Relaxed structures: Ir3Cd on amorphous HfO2

The learned potential PET-MAD made the oxide and the electrode by melting and quenching. DFT then relaxed the atoms toward forces of 0.1 eV/Å.

A periodic stack of oxide and electrode (Cd19Hf42Ir57O84), relaxed in r2SCAN:
202
Lattice="10.5 0 0 0 10.5 0 0 0 27.1875" pbc="T T T"
Hf 3.671 5.792 0.089
O 8.688 3.216 0.202
Hf 5.176 0.266 0.381
O 1.048 2.256 0.807
O 6.728 9.268 0.92
Hf 6.644 7.125 0.971
O 10.368 7.813 1.153
O 5.314 5.718 1.522
O 8.766 0.864 1.583
O 3.158 4.316 1.592
O 0.38 4.72 1.593
O 2.91 6.905 1.667
O 4.338 9.567 1.847
Hf 10.053 9.71 1.924
O 1.53 9.842 1.908
O 5.748 1.192 2.206
O 8.239 6.482 2.241
Hf 1.687 3.26 2.457
Hf 10.2 6.303 2.535
Hf 2.847 8.676 2.779
O 6.207 7.694 2.942
Hf 6.472 9.687 2.982
Hf 4.045 5.443 3.052
O 8.566 8.919 3.209
O 2.662 1.714 3.417
Hf 8.779 1.924 3.353
O 0.912 7.559 3.625
O 10.178 0.297 3.689
O 0.071 2.971 3.692
Hf 4.649 1.74 3.764
O 5.018 3.784 3.803
O 2.332 4.628 4.053
O 3.858 7.209 4.129
O 7.511 0.645 4.194
O 7.722 3.421 4.215
Hf 7.775 7.143 4.227
O 4.913 10.301 4.345
O 9.347 5.674 4.355
O 2.162 9.623 4.648
Hf 1.153 1.003 4.939
O 6.931 8.904 5.114
O 6.275 6.083 5.212
Hf 8.792 10.066 5.439
Hf 9.392 3.904 5.519
Hf 0.984 8.186 5.496
O 9.562 1.793 5.55
Hf 6.13 3.94 5.595
O 9.37 8.031 5.62
O 5.453 1.959 5.714
O 2.189 2.347 5.989
Hf 2.323 4.298 6.034
Hf 4.442 6.927 5.987
Hf 5.798 10.282 6.191
O 4.304 4.859 6.288
O 2.344 6.875 6.269
O 0.311 10.091 6.268
O 0.452 4.631 6.474
O 7.808 4.147 6.732
O 4.834 8.664 6.874
O 7.614 10.46 7.018
Cd 9.077 6.964 7.819
Cd 1.436 6.801 8.431
Cd 0.406 10.241 8.557
Cd 3.429 1.596 8.766
Ir 7.66 4.553 8.839
Cd 5.237 7.445 9.011
Cd 1.582 3.766 9.13
Cd 7.494 9.6 9.308
Cd 9.452 2.622 9.437
Ir 3.37 5.661 9.9
Cd 6.255 2.392 10.054
Ir 10.144 5.444 10.136
Ir 7.71 6.842 10.117
Ir 10.157 8.138 10.102
Cd 2.668 8.744 10.256
Ir 4.77 0.053 10.479
Ir 5.756 5.115 10.741
Cd 9.677 0.304 10.997
Ir 8.201 4.461 11.379
Ir 6.017 8.41 11.444
Cd 3.559 3.549 11.547
Cd 2.277 0.761 11.627
Ir 1.451 6.606 11.658
Ir 7.029 0.254 11.931
Cd 0.543 3.439 12.03
Ir 4.045 6.78 12.077
Ir 8.491 8.242 12.209
Ir 0.479 8.867 12.476
Ir 8.613 2.242 12.589
Ir 4.821 1.497 12.768
Ir 6.818 6.31 12.848
Ir 9.641 5.955 12.947
Ir 4.148 9.42 12.922
Ir 6.369 3.662 13.03
Ir 2.358 7.877 13.845
Ir 9.165 10.289 13.819
Ir 2.419 2.5 13.903
Ir 1.557 5.274 13.867
Ir 6.603 9.141 13.919
Ir 4.035 4.878 13.973
Ir 1.613 10.451 14.189
Ir 6.904 1.186 14.354
Ir 10.369 1.922 14.535
Ir 8.773 4.025 14.561
Ir 4.901 7.273 14.565
Ir 8.248 7.379 14.873
Ir 4.04 0.474 15.015
Ir 5.03 2.874 15.183
Ir 6.46 5.145 15.182
Ir 0.079 8.562 15.249
Ir 10.382 5.979 15.589
Ir 2.831 6.465 15.932
Ir 2.613 3.928 16.042
Ir 7.911 9.743 16.096
Ir 1.98 1.389 16.347
Ir 2.504 9.16 16.294
Ir 8.382 1.943 16.378
Ir 5.188 9.159 16.442
Ir 10.477 3.523 16.551
Ir 6.005 1.018 16.806
Ir 6.442 7.036 16.889
Ir 8.325 4.995 16.988
Ir 4.78 5.079 17.348
Ir 9.081 7.531 17.382
Cd 10.342 10.447 17.381
Ir 1.104 7.409 17.614
Ir 4.052 2.541 17.703
Ir 6.597 3.264 17.819
Ir 3.929 7.529 17.954
Ir 2.404 5.35 18.252
Ir 1.538 2.925 18.491
Cd 3.626 10.458 18.455
Ir 10.3 5.307 18.599
Cd 7.15 9.121 18.682
Cd 9.14 2.658 18.947
Cd 6.708 5.67 19.312
Hf 4.219 3.205 20.243
O 8.451 0.337 20.398
O 5.513 1.779 20.492
O 6.142 9.217 20.668
O 0.162 5.465 20.785
Hf 1.195 3.687 21.021
O 2.946 4.745 21.03
O 7.582 6.7 21.057
O 4.901 6.932 21.141
Hf 6.652 0.506 21.338
Hf 10.123 0.233 21.433
O 2.881 2.214 21.509
O 10.318 2.223 21.625
O 1.6 10.132 21.703
O 5.41 4.291 21.834
Hf 9.265 6.214 21.951
O 9.894 8.609 22.063
Hf 6.324 7.868 22.153
Hf 3.989 5.778 22.394
O 8.652 4.346 22.603
O 7.437 1.836 22.72
Hf 3.077 0.684 22.821
O 5.026 0.569 22.894
O 2.225 6.623 22.947
Hf 1.332 8.397 22.863
Hf 6.774 3.671 23.081
O 7.134 9.693 23.107
O 0.973 3.778 23.209
O 9.711 0.489 23.349
O 7.959 7.243 23.558
O 3.026 9.242 23.613
Hf 9.76 2.641 23.655
O 10.361 6.483 23.679
O 4.989 7.317 23.723
O 3.449 4.588 24.088
Hf 8.925 9.082 24.082
Hf 6.482 0.775 24.49
O 5.512 2.671 24.523
Hf 1.424 5.324 24.463
O 0.506 8.951 24.548
O 2.543 1.465 24.616
O 7.029 4.88 24.659
O 8.027 2.431 24.973
O 9.848 4.294 25.027
Hf 8.73 6.096 25.171
Hf 4.026 8.341 25.201
Hf 3.709 3.079 25.389
O 8.064 10.343 25.415
O 5.178 10.009 25.598
O 0.032 1.938 25.679
O 2.539 6.883 25.769
O 9.1 7.969 25.821
O 2.086 4.159 26.184
Hf 6.904 3.747 26.327
O 0.204 6.028 26.308
O 2.387 9.388 26.387
Hf 1.691 0.78 26.532
Hf 0.647 8.07 26.451
O 4.901 4.188 26.617
Hf 8.798 1.195 26.713
O 5.004 7.282 26.719
O 6.586 1.559 26.759
Hf 0.094 3.869 26.91
O 7.603 5.716 26.895
O 3.586 1.483 27.004
O 10.368 10.192 27.051

A periodic stack of oxide and electrode (Cd19Hf42Ir57O84), relaxed in r2SCAN:
202
Lattice="10.5 0 0 0 10.5 0 0 0 26.7342" pbc="T T T"
O 0.704 0.721 0.019
Hf 5.519 3.111 0.002
O 6.793 8.646 0.041
O 9.403 7.843 0.215
Hf 7.419 0.098 0.279
O 4.684 1.056 0.269
Hf 2.736 7.292 0.653
O 7.223 2.039 0.772
O 1.141 5.785 0.843
O 3.818 9.079 1.182
O 9.088 10.204 1.373
O 4.122 3.081 1.545
O 9.694 3.239 1.686
O 7.002 6.702 1.737
Hf 5.525 8.173 1.695
O 6.238 4.145 1.848
O 2.38 0.682 1.924
Hf 0.102 1.239 1.87
O 4.138 6.471 1.949
O 1.5 8.248 2.008
O 6.291 10.123 2.102
Hf 9.963 8.319 2.189
Hf 4.326 1.164 2.3
Hf 0.295 4.801 2.445
O 9.474 6.315 2.511
Hf 7.702 2.977 2.611
Hf 4.457 4.695 2.813
O 2.353 4.694 3.016
O 0.241 10.213 3.18
O 8.844 1.408 3.404
O 0.814 2.375 3.517
O 6.249 1.7 3.649
O 8.453 8.519 3.58
Hf 2.08 9.422 3.647
Hf 7.521 6.46 3.722
O 5.899 7.951 3.774
Hf 7.528 10.373 3.84
O 8.271 4.459 3.878
O 3.941 10.338 3.95
O 3.813 2.488 3.978
O 0.499 7.752 4.148
O 5.7 5.271 4.339
O 0.448 4.928 4.615
Hf 2.179 3.389 4.705
O 3.055 7.879 4.67
Hf 10.419 1.182 5.035
Hf 1.706 6.454 5.311
Hf 4.869 1.224 5.403
O 8.671 6.726 5.425
Hf 4.818 8.582 5.425
O 1.1 9.945 5.445
O 6.268 10.168 5.359
O 8.934 10.272 5.474
Hf 9.816 8.429 5.634
O 3.111 4.996 5.679
Hf 9.091 4.526 5.83
O 9.402 2.623 5.93
O 1.653 2.004 5.99
O 4.798 2.928 6.383
Hf 5.331 4.919 6.486
O 4.013 10.208 6.548
O 7.276 4.663 6.605
O 5.072 7.021 6.57
O 0.756 7.426 6.699
Cd 1.703 0.132 7.597
Cd 8.098 0.452 7.94
Cd 2.865 3.159 7.864
Cd 0.387 4.792 8.247
Cd 3.973 6.745 8.726
Cd 4.718 10.269 8.73
Cd 7.88 4.264 8.92
Ir 6.131 2.12 8.96
Cd 1.011 7.855 8.959
Cd 8.464 8.148 9.076
Ir 5.008 4.403 9.543
Ir 10.262 10.29 9.486
Ir 1.41 1.792 9.838
Ir 3.896 2.085 10.216
Ir 2.466 4.395 10.241
Ir 8.257 1.825 10.344
Ir 10.251 3.621 10.596
Ir 9.194 5.984 10.574
Cd 5.642 8.177 10.635
Ir 6.648 5.691 11.019
Ir 2.711 7.318 10.997
Ir 5.845 0.396 11.124
Cd 2.015 10.005 11.181
Ir 8.41 9.852 11.341
Ir 6.253 3.044 11.539
Ir 0.042 8.056 11.606
Ir 10.244 1.209 11.83
Ir 0.991 5.66 11.886
Ir 1.629 2.929 12.28
Ir 8.032 7.518 12.298
Ir 3.996 4.006 12.541
Ir 3.74 1.255 12.605
Ir 4.104 9.194 12.713
Ir 7.716 1.298 12.831
Ir 4.474 6.57 12.826
Cd 9.043 4.3 12.864
Ir 6.604 9.512 13.28
Ir 6.374 4.878 13.465
Ir 1.989 7.669 13.487
Ir 10.216 9.739 13.577
Ir 5.641 2.478 14.031
Ir 9.996 7.033 13.976
Ir 2.061 0.006 14.352
Ir 0.236 1.852 14.358
Cd 1.328 4.857 14.411
Ir 6.552 7.221 14.428
Ir 2.974 2.574 14.621
Ir 4.577 0.159 14.919
Ir 8.25 2.597 14.936
Ir 4.125 8.066 15.006
Ir 8.217 10.417 15.133
Cd 4.089 5.161 15.186
Ir 8.378 5.322 15.305
Ir 8.647 7.863 15.983
Ir 6.319 3.923 16.119
Ir 0.09 10.111 16.105
Ir 2.227 6.947 16.246
Ir 6.427 1.32 16.284
Ir 10.281 3.519 16.291
Ir 6.3 9.092 16.313
Ir 1.677 1.702 16.637
Ir 10.414 6.032 16.619
Ir 2.6 9.514 16.639
Ir 6.513 6.521 16.938
Ir 2.177 4.368 17.126
Ir 4.115 2.603 17.163
Cd 8.932 1.431 17.612
Ir 4.304 7.532 17.593
Ir 0.344 8.245 17.671
Ir 4.718 4.988 17.941
Cd 8.397 4.753 18.081
Cd 4.679 10.48 18.076
Ir 6.478 2.829 18.414
Cd 8.141 8.637 18.548
Ir 2.243 6.326 18.708
Cd 1.548 10.376 18.981
Hf 4.05 2.617 19.83
O 2.122 2.787 20.188
O 4.279 0.606 20.293
O 7.083 9.916 20.254
O 9.194 2.552 20.365
O 6.208 2.661 20.524
Hf 7.675 1.3 20.795
O 0.639 0.391 20.936
O 4.587 4.377 20.922
O 2.112 6.162 20.938
O 4.651 7.979 20.861
Hf 8.417 4.531 21.097
O 7.401 6.25 21.079
Hf 0.545 2.444 21.183
O 10.386 4.644 21.155
Hf 5.395 9.729 21.273
Hf 3.982 6.2 21.478
O 9.62 7.809 21.638
Hf 0.518 6.293 22.217
Hf 10.42 9.589 22.297
O 8.92 0.617 22.393
O 6.279 1.001 22.39
O 7.715 3.215 22.491
Hf 5.496 3.291 22.486
O 1.588 8.258 22.455
Hf 7.855 7.357 22.692
O 3.827 2.333 22.79
O 6.338 8.806 22.905
O 0.965 2.411 23.122
O 8.926 5.583 23.076
O 3.778 4.903 23.214
O 6.2 5.061 23.396
O 1.28 5.082 23.611
O 4.219 7.352 23.6
O 8.953 8.824 23.833
Hf 7.644 1.189 23.951
Hf 2.649 3.359 24.022
O 0.732 10.206 24.1
Hf 2.422 8.143 24.265
Hf 7.871 4.324 24.423
O 0.401 7.319 24.518
O 9.027 2.678 24.621
O 6.389 2.711 24.668
O 7.01 7.077 24.7
Hf 4.809 5.707 24.834
Hf 5.636 8.731 24.837
O 3.778 9.58 24.912
Hf 0.292 1.711 24.965
O 6.483 0.035 25.144
O 2.493 1.585 25.159
Hf 10.107 9.058 25.424
O 8.947 0.354 25.519
O 2.614 6.406 25.518
O 0.971 3.526 25.618
O 4.053 3.961 25.583
Hf 0.64 5.482 25.554
O 9.093 5.359 25.82
O 6.528 4.908 26.053
O 1.717 8.815 26.176
O 4.842 7.248 26.306
Hf 2.819 0.172 26.467
Hf 7.697 6.653 26.578

A periodic stack of oxide and electrode (Cd19Hf42Ir57O84), relaxed in r2SCAN:
202
Lattice="10.5 0 0 0 10.5 0 0 0 27.3111" pbc="T T T"
Hf 0.882 4.189 0.017
Hf 8.439 6.824 0.049
Hf 2.749 10.063 0
O 6.536 0.756 0.124
O 1.21 0.955 0.125
O 2.024 5.846 0.806
O 9.981 5.817 0.812
Hf 5.944 9.438 0.828
O 9.574 8.476 0.854
O 8.272 2.396 0.995
O 2.715 3.449 1.214
O 7.365 5.432 1.245
O 4.544 5.934 1.286
Hf 10.215 1.323 1.44
Hf 0.852 7.533 1.374
O 7.217 7.878 1.395
O 5.121 2.667 1.459
O 4.046 0.136 1.581
O 10.43 3.359 1.603
O 1.861 9.34 1.716
Hf 6.715 1.627 2.227
Hf 8.597 4.183 2.266
O 4.956 8.371 2.357
O 7.136 10.187 2.412
Hf 6.088 6.552 2.54
O 1.363 1.594 2.74
Hf 3.499 1.961 2.727
Hf 3.024 5.279 2.696
Hf 8.675 8.822 2.702
O 9.819 0.062 2.985
O 2.37 7.267 2.969
O 10.287 7.645 3.128
Hf 3.304 9.16 3.219
O 7.954 2.643 3.366
O 5.355 1.442 3.737
O 3.896 3.693 3.683
O 6.854 4.991 3.701
O 9.501 4.98 3.82
O 7.61 7.529 3.889
O 3.113 0.484 4.138
O 1.516 5.144 4.078
O 4.535 6.199 4.056
Hf 0.927 0.683 4.469
O 1.412 9.21 4.629
Hf 1.055 7.167 4.714
Hf 5.361 4.297 5.032
Hf 8.198 5.957 5.115
O 4.571 8.944 5.103
Hf 0.168 3.791 5.202
O 9.857 1.789 5.389
O 1.756 2.41 5.354
Hf 5.14 0.478 5.478
O 9.913 6.848 5.832
O 6.37 2.951 5.916
Hf 4.461 7.119 5.968
O 6.996 0.404 6.103
O 8.787 4.187 6.118
O 6.34 5.994 6.082
O 2.54 7.105 6.081
Hf 8.054 2.109 6.471
O 4.01 4.711 6.461
O 4.086 1.665 6.594
O 1.022 4.384 6.841
Hf 2.767 3.203 7.004
Cd 0.268 6.337 7.871
Cd 7.581 5.002 8.201
Cd 1.716 0.141 8.456
Cd 5.337 2.323 8.7
Cd 2.891 7.647 8.776
Cd 5.386 9.042 8.768
Cd 8.637 8.979 8.911
Ir 8.016 2.376 9.146
Cd 0.114 3.279 9.074
Ir 2.659 2.447 9.644
Ir 9.279 6.544 10.091
Ir 6.832 7.038 10.136
Ir 9.977 0.609 10.156
Ir 1.446 5.738 10.237
Ir 0.721 8.546 10.348
Cd 4.08 4.689 10.367
Ir 7.118 0.319 10.492
Ir 4.491 0.529 10.678
Ir 7.378 4.5 10.819
Ir 2.025 0.212 11.172
Ir 5.979 2.39 11.613
Ir 9.916 4.428 11.615
Ir 5.751 8.835 11.576
Ir 8.583 2.046 11.761
Ir 0.759 2.288 11.829
Cd 3.233 7.326 11.769
Cd 8.932 9.226 11.876
Ir 3.428 2.468 12.213
Ir 5.619 6.101 12.177
Ir 0.283 6.771 12.285
Ir 8.241 6.366 12.611
Ir 1.798 4.673 12.663
Ir 1.341 8.996 12.92
Ir 3.885 9.903 13.036
Ir 6.625 0.507 13.362
Ir 7.802 3.913 13.385
Ir 5.151 3.811 13.583
Ir 7.086 8.417 13.711
Ir 1.905 1.066 13.775
Cd 9.415 0.813 14.024
Ir 10.342 3.507 14.134
Ir 3.738 5.895 14.219
Ir 9.634 8.092 14.368
Ir 4.402 1.413 14.634
Ir 6.433 5.968 14.633
Ir 2.678 3.456 14.799
Ir 1.095 6.224 14.762
Ir 2.978 8.269 14.888
Ir 9.027 5.613 15.031
Ir 6.759 2.477 15.169
Ir 5.329 9.538 15.191
Ir 0.827 9.828 15.306
Ir 7.605 0.115 15.954
Ir 0.925 1.861 16.011
Ir 4.907 4.213 16.188
Ir 7.464 7.86 16.227
Ir 8.98 2.543 16.416
Ir 4.889 7.132 16.366
Ir 0.366 4.453 16.542
Ir 7.384 4.576 16.719
Ir 2.767 5.504 16.67
Ir 1.362 7.888 16.986
Ir 9.557 9.12 16.987
Ir 3.508 9.6 17.039
Ir 3.326 1.665 17.096
Ir 9.52 6.612 17.366
Ir 1.281 0.034 17.746
Cd 6.043 1.929 17.774
Cd 6.09 9.504 18.025
Cd 9.172 0.829 18.528
Ir 0.925 2.616 18.459
Ir 1.176 5.677 18.646
Cd 6.812 6.492 18.572
Cd 3.414 7.424 18.724
Cd 3.469 3.833 18.752
Cd 9.118 4.179 18.82
O 0.845 6.645 20.536
O 4.452 4.221 20.745
O 3.923 7.763 20.827
O 1.226 2.813 20.859
O 6.532 6.242 20.977
O 0.926 10.048 20.96
O 9.269 4.588 21.161
Hf 0.824 4.73 21.305
O 9.004 8.436 21.418
Hf 0.464 8.227 21.601
O 6.697 2.632 21.654
Hf 4.433 6.012 21.73
Hf 0.506 1.229 21.817
O 6.2 9.835 21.755
Hf 7.497 4.554 21.98
Hf 7.259 7.943 22.044
O 3.653 0.872 22.06
O 9.068 1.165 22.083
Hf 4.665 2.752 22.136
Hf 4.096 9.328 22.126
O 2.62 5.391 22.407
Hf 7.2 0.886 22.767
O 2.213 8.768 22.905
O 5.219 7.586 23.019
O 5.506 4.721 23.084
O 7.915 6.365 23.182
O 0.402 4.455 23.34
O 0.188 7.204 23.396
O 1.324 1.449 23.64
O 5.515 1.659 23.688
O 3.4 3.111 23.7
O 7.998 4.003 23.869
O 7.366 8.986 23.903
O 4.433 9.781 24.116
Hf 3.404 1.09 24.277
Hf 2.216 4.714 24.363
Hf 9.546 5.705 24.37
O 10.394 9.897 24.523
O 7.967 0.879 24.694
Hf 1.348 8.32 24.706
Hf 6.402 4.846 24.947
O 2.764 6.75 24.865
Hf 5.638 8.403 24.912
O 2.171 10.232 25.343
Hf 8.705 9.486 25.444
Hf 0.451 1.318 25.526
O 9.502 7.582 25.628
O 0.656 5.359 25.68
O 5.476 6.54 25.666
O 1.833 2.987 25.861
O 8.071 5.502 25.87
O 3.696 4.731 26.048
O 9.759 2.855 26.163
O 6.131 3.307 26.169
O 3.906 1.239 26.3
Hf 7.796 2.014 26.366
O 7.029 8.723 26.444
O 9.299 0.428 26.835
Hf 3.582 6.639 26.783
O 1.855 8.126 26.832
O 4.414 8.703 26.788
Hf 4.165 3.037 27.046

A periodic stack of oxide and electrode (Cd19Hf42Ir57O84), relaxed in r2SCAN:
202
Lattice="10.5 0 0 0 10.5 0 0 0 27.0696" pbc="T T T"
Hf 1.082 10.038 0.036
Hf 2.996 6.928 0.158
O 1.025 1.545 0.327
Hf 7.034 7.187 0.3
O 7.091 10.297 0.599
O 8.806 5.931 0.73
O 2.697 8.86 0.785
O 8.71 2.809 0.893
O 4.598 2.804 1.129
O 3.904 5.383 1.092
O 5.073 7.724 1.107
O 1.181 6.43 1.159
Hf 6.819 1.722 1.286
O 6.426 5.299 1.307
Hf 4.461 9.702 1.462
Hf 8.864 9.545 1.715
O 2.866 0.869 1.796
Hf 8.297 4.476 1.993
O 0.446 9.727 1.97
O 7.492 8.013 2.21
O 2.124 3.619 2.45
O 5.426 0.731 2.63
O 8.293 0.664 2.679
O 7.011 3.073 2.797
Hf 5.091 5.9 2.798
Hf 1.415 5.488 2.939
Hf 3.691 2.672 2.981
O 9.998 4.353 3.118
O 3.141 6.486 3.315
Hf 1.767 0.032 3.426
O 3.672 9.422 3.356
O 7.214 5.579 3.723
O 4.818 4.178 3.831
O 9.199 8.9 3.85
O 0.241 1.181 4.204
O 5.346 7.395 4.225
Hf 7.338 7.726 4.211
O 3.155 1.296 4.371
O 0.62 6.592 4.425
Hf 5.046 0.208 4.628
Hf 10.439 3.16 4.641
Hf 8.679 0.369 4.698
Hf 6.689 3.555 4.785
Hf 3.355 7.899 4.846
O 6.894 9.771 4.779
O 1.586 9.075 4.863
O 8.49 2.407 5.021
O 1.676 4.114 4.962
O 5.699 1.944 5.337
Hf 10.31 8.15 5.476
O 8.387 7.185 5.843
O 4.268 9.377 5.905
O 9.966 4.398 6.22
O 2.941 6.648 6.317
O 9.584 9.939 6.253
O 7.088 4.49 6.522
Hf 1.441 5.352 6.579
Hf 8.648 5.553 7.11
O 0.131 6.905 7.095
Cd 3.271 10.052 7.686
Cd 3.13 2.5 7.892
Cd 6.426 2.735 8.424
Cd 0.064 2.712 8.465
Cd 3.948 6.359 8.604
Cd 9.881 10.466 8.604
Cd 1.201 8.012 8.796
Cd 6.649 9.817 8.97
Ir 1.926 4.513 9.063
Ir 9.091 4.856 9.648
Ir 4.425 0.992 9.748
Ir 4.315 8.786 9.873
Ir 2.014 10.291 10.117
Ir 4.431 3.872 10.207
Cd 8.242 7.473 10.307
Ir 8.786 2.295 10.526
Ir 6.897 4.204 10.687
Ir 0.389 6.276 10.758
Cd 5.512 6.537 10.996
Ir 8.462 10.233 10.975
Ir 6.443 1.478 11.08
Ir 0.544 3.644 11.225
Ir 2.483 7.743 11.292
Ir 0.26 0.935 11.434
Ir 2.77 2.088 11.384
Ir 2.677 5.251 11.438
Ir 0.036 8.722 11.552
Ir 6.162 9.174 11.884
Ir 3.76 10.182 12.038
Cd 8.88 5.373 12.465
Ir 4.605 4.375 12.937
Ir 7.016 3.218 13.027
Ir 9.5 2.537 13.098
Ir 8.371 8.566 13.203
Ir 4.981 1.653 13.269
Ir 7.412 0.567 13.371
Cd 4.154 7.434 13.401
Ir 2.031 3.731 13.484
Cd 1.019 6.288 13.52
Ir 1.805 8.94 13.546
Ir 1.894 1.097 13.605
Ir 10.105 10.379 13.756
Cd 6.582 6.247 14.017
Ir 6.185 9.086 14.717
Ir 3.816 10.252 14.699
Ir 9.89 4.357 14.919
Ir 9.18 6.899 14.866
Ir 3.471 5.255 15.221
Ir 3.492 2.375 15.251
Ir 5.77 3.782 15.269
Ir 0.158 1.887 15.357
Ir 8.083 2.429 15.354
Ir 8.345 10.186 15.715
Ir 5.835 1.224 15.824
Ir 1.843 7.464 15.828
Ir 1.471 10.111 15.913
Ir 1.563 3.91 16.21
Ir 4.399 7.832 16.166
Ir 7.899 5.165 16.367
Ir 7.547 7.757 16.715
Ir 10.123 8.54 16.693
Ir 5.496 5.79 16.849
Ir 0.071 5.88 16.935
Ir 9.599 3.28 17.333
Ir 6.058 9.676 17.322
Ir 4.053 3.704 17.36
Ir 3.592 9.928 17.404
Ir 2.323 1.542 17.459
Ir 10.238 0.633 17.618
Ir 7.689 1.259 17.768
Ir 4.985 1.408 18.258
Cd 6.701 3.74 18.423
Cd 1.713 8.347 18.505
Cd 8.586 6.178 18.792
Cd 1.648 3.898 18.862
Cd 8.457 9.316 18.897
O 0.548 9.059 20.248
Hf 0.457 0.65 20.412
O 0.663 2.698 20.496
O 4.896 1.38 20.627
Hf 7.027 1.407 20.637
O 7.117 3.455 20.68
O 1.339 6.147 20.73
O 5.221 5.695 20.911
O 3.575 8.284 20.855
O 8.957 0.853 21.013
O 8.404 8.015 20.96
O 2.838 4.238 21.088
Hf 3.416 6.339 21.25
Hf 10.348 7.451 21.25
O 6.285 9.881 21.216
O 2.528 0.776 21.404
Hf 4.235 9.943 21.705
Hf 3.697 2.562 21.763
Hf 0.699 4.25 21.757
O 9.478 5.521 21.875
Hf 6.527 4.742 22.042
O 0.311 0.275 22.453
Hf 7.214 8.62 22.455
O 7.148 1.649 22.72
O 9.834 3.139 22.898
O 5.097 3.571 22.86
O 6.665 6.682 23.04
O 0.437 7.954 22.966
Hf 9.167 1.249 23.179
O 2.236 2.842 23.227
O 3.439 6.505 23.247
O 5.253 8.85 23.337
O 4.196 0.966 23.361
O 2.74 9.425 23.483
Hf 1.847 0.824 23.585
O 1.029 5.138 23.566
O 8.341 9.681 23.715
O 7.387 4.135 23.886
Hf 9.258 4.899 23.97
Hf 1.883 7.697 24.203
Hf 6.263 2.382 24.463
Hf 5.317 6.982 24.587
O 0.239 1.323 24.709
Hf 2.57 4.401 24.704
O 9.282 6.691 24.783
O 6.183 0.437 25.015
Hf 4.396 10.025 24.958
O 8.332 1.608 25.128
O 4.285 2.997 25.442
O 3.721 8.087 25.506
O 2.524 0.409 25.598
O 4.081 5.55 25.567
O 1.714 6.182 25.718
O 6.408 8.399 25.702
Hf 7.884 10.007 25.723
O 9.866 4.32 25.797
O 0.8 8.466 25.846
O 6.444 5.869 25.921
O 1.847 3.423 26.163
Hf 9.995 2.361 26.349
Hf 10.201 6.622 26.479
O 6.555 2.853 26.567
Hf 5.243 4.392 26.839
O 9.55 0.09 26.937
O 4.537 0.336 26.917
Hf 3.043 1.95 26.975
O 8.758 8.271 26.957
